Relaxed structures: P6/mmm SrAg5(10-10) on Fm-3m TiC(100)

3 cells of SrAg5(10-10) on 8 of TiC(100), with [0001] along [001]; the film is strained by +1.2% and −4.9% in the plane and +2.9% along its normal. The learned potential PET-MAD placed the film on the substrate, for up to three pairs of terminations. DFT then relaxed up to 6 Å on each side of the interface, with the rest of the substrate held and the rest of the film rigid, and the same atoms of each slab alone.

The interface (45 Ag, 48 C, 9 Sr and 48 Ti atoms), relaxed in r2SCAN+rVV10:
150
Lattice="3.0589 3.0589 0 -12.2356 12.2356 0 0 0 40.32" pbc="T T F"
C -0.001 3.059 6.848
C 3.058 3.059 6.848
C -3.06 6.118 6.848
C -0.001 6.118 6.848
C -6.119 9.177 6.848
C -3.06 9.177 6.848
C -9.178 12.236 6.848
C -6.119 12.236 6.848
Ti 1.528 1.53 6.949
Ti -1.531 4.589 6.949
Ti 1.528 4.589 6.949
Ti -4.59 7.648 6.949
Ti -1.531 7.648 6.949
Ti -7.649 10.707 6.949
Ti -4.59 10.707 6.949
Ti -7.649 13.766 6.949
Ti -0.001 0.002 9.038
C 1.528 1.529 9.021
Ti -3.06 3.061 9.038
Ti -0.001 3.061 9.038
C -1.531 4.588 9.021
C 1.528 4.588 9.021
Ti -6.119 6.12 9.038
Ti -3.06 6.12 9.038
C -4.59 7.647 9.021
C -1.531 7.647 9.021
Ti -9.178 9.178 9.038
Ti -6.119 9.178 9.038
C -7.649 10.706 9.021
C -4.59 10.706 9.021
Ti -9.178 12.237 9.038
C -7.649 13.764 9.021
Ti -1.53 1.532 11.182
Ti 1.528 1.532 11.182
C 0 3.058 11.175
C 3.059 3.058 11.175
Ti -4.589 4.591 11.182
Ti -1.53 4.591 11.182
C -3.059 6.117 11.175
C 0 6.117 11.175
Ti -7.648 7.649 11.182
Ti -4.589 7.65 11.182
C -6.118 9.176 11.175
C -3.059 9.176 11.175
Ti -10.707 10.708 11.182
Ti -7.648 10.708 11.182
C -9.177 12.235 11.175
C -6.118 12.235 11.175
Ti -0.002 0.002 13.302
C -1.535 1.536 13.334
C 1.527 1.531 13.332
Ti -3.066 3.067 13.33
Ti -0.007 3.066 13.319
Ti -3.062 6.123 13.344
Ti -9.172 9.173 13.328
Ti -6.116 9.176 13.342
C -10.704 10.704 13.332
Ti -9.174 12.233 13.318
C -4.59 4.593 13.364
C -1.533 4.594 13.365
Ti -6.118 6.121 13.351
C -7.646 7.649 13.362
C -4.589 7.65 13.375
C -7.645 10.706 13.364
Ti -1.535 1.535 15.446
Ti 1.526 1.531 15.406
C 3.055 3.06 15.439
Ti -7.647 13.764 15.443
C -3.052 3.055 15.538
C -0.001 3.06 15.5
Ti -4.586 4.591 15.502
Ti -1.522 4.584 15.466
C -3.054 6.118 15.548
Ti -7.65 7.654 15.5
Ti -4.588 7.653 15.502
C -9.186 9.188 15.533
C -6.123 9.187 15.547
Ti -7.656 10.718 15.459
C -9.181 12.239 15.497
C -6.118 6.123 15.564
Ti 3.055 3.057 17.414
Ti -3.02 3.024 17.582
Ti 0.037 3.021 17.558
Ti -6.118 6.128 17.645
Ti -3.042 6.11 17.585
Ti -9.219 9.222 17.57
Ti -6.133 9.201 17.584
Ti -9.223 12.279 17.556
C -1.492 1.493 17.677
C 1.524 1.53 17.731
C -4.568 4.577 17.744
C -7.668 7.676 17.741
C -10.747 10.747 17.662
C -1.512 4.575 17.811
C -4.588 7.656 17.761
C -7.669 10.73 17.823
Ag -0.947 4.08 19.996
Ag -4.588 7.707 19.994
Ag -8.202 11.344 19.998
Sr -0.018 0.159 20.236
Sr -4.223 4.293 20.377
Sr -8.018 8.092 20.369
Ag -2.082 2.162 21.713
Ag -10.19 10.273 21.687
Ag -6.131 6.202 21.812
Ag 0.488 2.657 22.542
Ag -9.692 12.838 22.529
Ag -1.534 4.673 22.695
Ag -3.601 6.734 22.675
Ag -5.609 8.743 22.672
Ag -7.677 10.818 22.696
Ag -0.011 0.095 23.479
Ag -4.099 4.178 23.567
Ag -8.171 8.251 23.56
Ag 1.513 1.627 25.184
Sr -2.055 2.138 25.184
Ag -2.566 5.706 25.184
Sr -6.134 6.217 25.184
Ag -6.644 9.784 25.184
Sr -10.212 10.295 25.184
Ag -0.017 0.098 26.874
Ag -4.095 4.176 26.874
Ag -8.174 8.255 26.874
Ag 0.493 2.648 27.721
Ag -1.546 4.688 27.726
Ag -3.586 6.726 27.721
Ag -5.625 8.767 27.726
Ag -7.664 10.805 27.721
Ag -9.704 12.845 27.726
Ag -2.056 2.137 28.572
Ag -6.135 6.216 28.572
Ag -10.213 10.294 28.572
Ag -0.525 3.665 30.228
Ag -4.604 7.743 30.228
Ag -8.682 11.822 30.228
Sr -0.013 0.099 30.253
Sr -4.091 4.178 30.253
Sr -8.169 8.256 30.253
Ag -2.057 2.136 31.996
Ag -6.136 6.215 31.996
Ag -10.214 10.293 31.996
Ag 0.534 2.608 32.628
Ag -1.586 4.726 32.624
Ag -3.545 6.686 32.628
Ag -5.665 8.804 32.624
Ag -7.623 10.765 32.628
Ag -9.743 12.883 32.624
Ag -0.017 0.097 33.51
Ag -4.095 4.175 33.51
Ag -8.174 8.254 33.51

The strained slab of P6/mmm SrAg5(10-10) alone (45 Ag and 9 Sr atoms), relaxed in r2SCAN+rVV10:
54
Lattice="3.0589 3.0589 0 -12.2356 12.2356 0 0 0 26.88" pbc="T T F"
Ag -0.53 3.694 6.726
Ag -4.607 7.771 6.726
Ag -8.683 11.848 6.727
Sr -0.016 0.124 6.836
Sr -4.095 4.202 6.836
Sr -8.175 8.283 6.835
Ag -2.058 2.163 8.423
Ag -6.136 6.241 8.425
Ag -10.213 10.319 8.425
Ag 0.496 2.668 9.24
Ag -1.551 4.715 9.244
Ag -3.583 6.747 9.241
Ag -5.632 8.796 9.237
Ag -7.664 10.828 9.25
Ag -9.711 12.875 9.237
Ag -0.018 0.124 10.124
Ag -4.097 4.203 10.123
Ag -8.174 8.279 10.122
Ag 1.512 1.652 11.794
Sr -2.056 2.163 11.795
Ag -2.566 5.731 11.794
Sr -6.134 6.242 11.795
Ag -6.645 9.809 11.794
Sr -10.213 10.32 11.795
Ag -0.018 0.123 13.485
Ag -4.096 4.201 13.485
Ag -8.175 8.28 13.485
Ag 0.493 2.673 14.332
Ag -1.547 4.713 14.336
Ag -3.586 6.751 14.332
Ag -5.626 8.792 14.336
Ag -7.665 10.83 14.332
Ag -9.704 12.87 14.336
Ag -2.057 2.162 15.182
Ag -6.135 6.241 15.182
Ag -10.214 10.319 15.182
Ag -0.526 3.69 16.839
Ag -4.604 7.768 16.839
Ag -8.683 11.847 16.839
Sr -0.013 0.124 16.864
Sr -4.092 4.203 16.864
Sr -8.17 8.281 16.864
Ag -2.058 2.161 18.607
Ag -6.136 6.24 18.607
Ag -10.215 10.318 18.607
Ag 0.533 2.633 19.239
Ag -1.587 4.751 19.235
Ag -3.545 6.711 19.239
Ag -5.665 8.829 19.235
Ag -7.624 10.79 19.239
Ag -9.744 12.908 19.235
Ag -0.017 0.121 20.121
Ag -4.096 4.2 20.121
Ag -8.175 8.278 20.121

The interface (45 Ag, 48 C, 9 Sr and 48 Ti atoms), relaxed in r2SCAN+rVV10:
150
Lattice="3.0589 3.0589 0 -12.2356 12.2356 0 0 0 40.32" pbc="T T F"
C -0.001 3.059 7.069
C 3.058 3.059 7.069
C -3.06 6.118 7.069
C -0.001 6.118 7.069
C -6.119 9.177 7.069
C -3.06 9.177 7.069
C -9.178 12.236 7.069
C -6.119 12.236 7.069
Ti 1.528 1.53 7.17
Ti -1.531 4.589 7.17
Ti 1.528 4.589 7.17
Ti -4.59 7.648 7.17
Ti -1.531 7.648 7.17
Ti -7.649 10.707 7.17
Ti -4.59 10.707 7.17
Ti -7.649 13.766 7.17
C 1.528 1.529 9.243
C -1.531 4.588 9.243
C 1.528 4.588 9.243
C -4.59 7.647 9.243
C -1.531 7.647 9.243
C -7.649 10.706 9.243
C -4.59 10.706 9.243
C -7.649 13.764 9.243
Ti -0.001 0.002 9.259
Ti -3.06 3.061 9.259
Ti -0.001 3.061 9.259
Ti -6.119 6.12 9.259
Ti -3.06 6.12 9.259
Ti -9.178 9.178 9.259
Ti -6.119 9.178 9.259
Ti -9.178 12.237 9.259
Ti -1.53 1.532 11.404
Ti 1.528 1.532 11.404
C 0 3.058 11.396
C 3.059 3.058 11.396
Ti -4.589 4.591 11.404
Ti -1.53 4.591 11.404
C -3.059 6.117 11.396
C 0 6.117 11.396
Ti -7.648 7.649 11.404
Ti -4.589 7.65 11.404
C -6.118 9.176 11.396
C -3.059 9.176 11.396
Ti -10.707 10.708 11.404
Ti -7.648 10.708 11.404
C -9.177 12.235 11.396
C -6.118 12.235 11.396
Ti -0.001 0.001 13.548
Ti -0.003 3.062 13.549
Ti -9.175 12.234 13.549
C -1.531 1.531 13.567
C 1.529 1.53 13.564
Ti -3.06 3.06 13.557
C -4.588 4.589 13.578
C -1.53 4.59 13.569
Ti -6.119 6.119 13.558
Ti -3.059 6.118 13.56
C -7.649 7.649 13.578
C -4.589 7.648 13.571
Ti -9.177 9.177 13.557
Ti -6.119 9.178 13.56
C -10.706 10.707 13.567
C -7.648 10.707 13.569
C -0.001 0.001 15.723
Ti -1.525 1.525 15.686
Ti 1.529 1.53 15.673
C -3.056 3.056 15.745
C 0.005 3.054 15.724
Ti -4.586 4.586 15.703
Ti -1.526 4.585 15.703
C -6.119 6.119 15.739
C -3.057 6.116 15.749
Ti -4.589 7.648 15.702
Ti -7.651 7.651 15.703
C -9.181 9.181 15.745
C -6.121 9.18 15.749
Ti -10.712 10.712 15.686
Ti -7.652 10.711 15.703
C -9.183 12.242 15.724
Ti -0.001 0.001 17.796
Ti -3.048 3.048 17.813
Ti 0.029 3.03 17.776
Ti -6.118 6.119 17.796
Ti -3.054 6.113 17.822
Ti -9.189 9.189 17.814
Ti -6.124 9.183 17.822
Ti -9.207 12.266 17.776
C -1.511 1.512 17.906
C 1.529 1.53 17.91
C -4.581 4.581 17.92
C -1.524 4.583 17.865
C -4.589 7.648 17.875
C -7.656 7.656 17.92
C -10.726 10.726 17.907
C -7.654 10.713 17.865
Ag -1.141 4.201 19.99
Ag -8.037 11.097 19.99
Ag -4.589 7.649 20.138
Ag -1.289 1.29 20.221
Ag -4.827 4.828 20.154
Ag -7.41 7.411 20.154
Ag -10.948 10.948 20.222
Ag 1.529 1.531 20.314
Ag -3.01 3.011 21.449
Ag -9.227 9.228 21.451
Ag -2.75 5.81 21.624
Ag -6.427 9.488 21.625
Ag -0.001 0.003 22.467
Sr -0.316 3.376 23.148
Sr -8.863 11.924 23.148
Ag -4.345 4.346 23.29
Ag -7.892 7.893 23.291
Sr -4.589 7.65 23.355
Ag 1.529 1.532 24.925
Ag -2.55 5.61 24.925
Ag -6.629 9.689 24.925
Ag -1.02 1.023 25.772
Ag -3.06 3.063 25.777
Ag -5.099 5.101 25.772
Ag -7.138 7.141 25.777
Ag -9.178 9.18 25.772
Ag -11.217 11.22 25.777
Ag -0.511 3.571 26.623
Ag -4.589 7.65 26.623
Ag -8.668 11.728 26.623
Sr 1.529 1.533 28.314
Ag -2.04 2.042 28.313
Sr -2.549 5.611 28.314
Ag -6.118 6.12 28.313
Sr -6.628 9.69 28.314
Ag -10.197 10.199 28.313
Ag -0.512 3.571 29.969
Ag -4.591 7.649 29.969
Ag -8.669 11.728 29.969
Ag -1.027 1.027 30.849
Ag -3.059 3.059 30.839
Ag -5.106 5.106 30.849
Ag -7.137 7.138 30.839
Ag -9.184 9.184 30.849
Ag -11.216 11.216 30.839
Ag 1.527 1.532 31.673
Ag -2.551 5.611 31.673
Ag -6.63 9.69 31.673
Sr -0.51 3.573 33.231
Sr -4.588 7.651 33.231
Sr -8.667 11.73 33.231
Ag -0.002 0.002 33.348
Ag -4.08 4.081 33.348
Ag -8.159 8.159 33.348

The strained slab of P6/mmm SrAg5(10-10) alone (45 Ag and 9 Sr atoms), relaxed in r2SCAN+rVV10:
54
Lattice="3.0589 3.0589 0 -12.2356 12.2356 0 0 0 26.88" pbc="T T F"
Ag -0.513 3.574 6.758
Ag -4.591 7.652 6.758
Ag -8.67 11.731 6.758
Ag -1.061 1.065 7.644
Ag -3.023 3.026 7.64
Ag -5.14 5.143 7.644
Ag -7.101 7.104 7.64
Ag -9.219 9.222 7.644
Ag -11.18 11.183 7.64
Ag 1.526 1.535 8.276
Ag -2.552 5.614 8.276
Ag -6.631 9.693 8.276
Ag -0.001 0.005 10.043
Sr -0.508 3.577 10.018
Ag -4.08 4.083 10.043
Sr -4.587 7.656 10.018
Ag -8.158 8.162 10.043
Sr -8.665 11.734 10.018
Ag 1.526 1.535 11.7
Ag -2.552 5.614 11.7
Ag -6.631 9.692 11.7
Ag -1.023 1.026 12.547
Ag -5.101 5.105 12.547
Ag -9.18 9.183 12.547
Ag -3.062 3.066 12.551
Ag -7.141 7.145 12.551
Ag -11.219 11.223 12.551
Ag -0.513 3.574 13.398
Ag -4.591 7.653 13.398
Ag -8.67 11.732 13.398
Sr 1.527 1.536 15.089
Ag -2.042 2.045 15.088
Sr -2.551 5.615 15.089
Ag -6.12 6.123 15.088
Sr -6.63 9.693 15.089
Ag -10.199 10.202 15.088
Ag -0.514 3.574 16.743
Ag -4.593 7.652 16.743
Ag -8.671 11.731 16.743
Ag -1.029 1.03 17.623
Ag -3.061 3.062 17.614
Ag -5.108 5.109 17.623
Ag -7.139 7.141 17.614
Ag -9.186 9.188 17.623
Ag -11.218 11.22 17.614
Ag 1.525 1.536 18.447
Ag -2.554 5.614 18.447
Ag -6.632 9.693 18.447
Sr -0.512 3.576 20.005
Sr -4.59 7.654 20.005
Sr -8.669 11.733 20.005
Ag -0.004 0.006 20.122
Ag -4.082 4.084 20.122
Ag -8.161 8.163 20.122
